Relaxed structures: Fm-3m Al(111) on R-3m Bi2Te3(0001)

7 cells of Al(111) on 3 of Bi2Te3(0001), with [2-31] along [10-10]; the film is strained by +2.2% and +2.2% in the plane and −1.6% along its normal. The learned potential PET-MAD placed the film on the substrate, for up to three pairs of terminations. DFT then relaxed up to 6 Å on each side of the interface, with the rest of the substrate held and the rest of the film rigid, and the same atoms of each slab alone.

The strained slab of Fm-3m Al(111) alone (Al42), relaxed in r2SCAN+rVV10:
42
Lattice="0 7.6092 0 -6.5898 -3.8046 0 0 0 25.6" pbc="T T F"
Al -6.254 -2.865 7.073
Al -5.312 -0.148 7.073
Al -2.488 0.396 7.073
Al -4.371 2.57 7.073
Al -1.547 3.113 7.073
Al -3.429 5.287 7.073
Al -0.605 5.831 7.073
Al -5.015 -1.79 9.383
Al -2.191 -1.246 9.383
Al -4.074 0.927 9.383
Al -1.249 1.471 9.383
Al -5.957 3.102 9.383
Al -3.132 3.645 9.383
Al -0.308 4.189 9.383
Al -6.587 -1.254 11.671
Al -3.762 -0.71 11.671
Al -0.938 -0.167 11.671
Al -5.645 1.464 11.671
Al -2.821 2.007 11.671
Al -4.704 4.181 11.671
Al -1.879 4.725 11.671
Al -6.273 -2.884 13.93
Al -5.331 -0.167 13.93
Al -2.507 0.377 13.93
Al -4.39 2.551 13.93
Al -1.566 3.094 13.93
Al -3.449 5.268 13.93
Al -0.624 5.812 13.93
Al -5.016 -1.799 16.185
Al -2.192 -1.256 16.185
Al -4.075 0.918 16.185
Al -1.251 1.462 16.185
Al -5.958 3.092 16.185
Al -3.134 3.636 16.185
Al -0.309 4.179 16.185
Al -6.581 -1.252 18.472
Al -3.757 -0.708 18.472
Al -0.933 -0.165 18.472
Al -5.64 1.466 18.472
Al -2.816 2.009 18.472
Al -4.699 4.183 18.472
Al -1.874 4.727 18.472
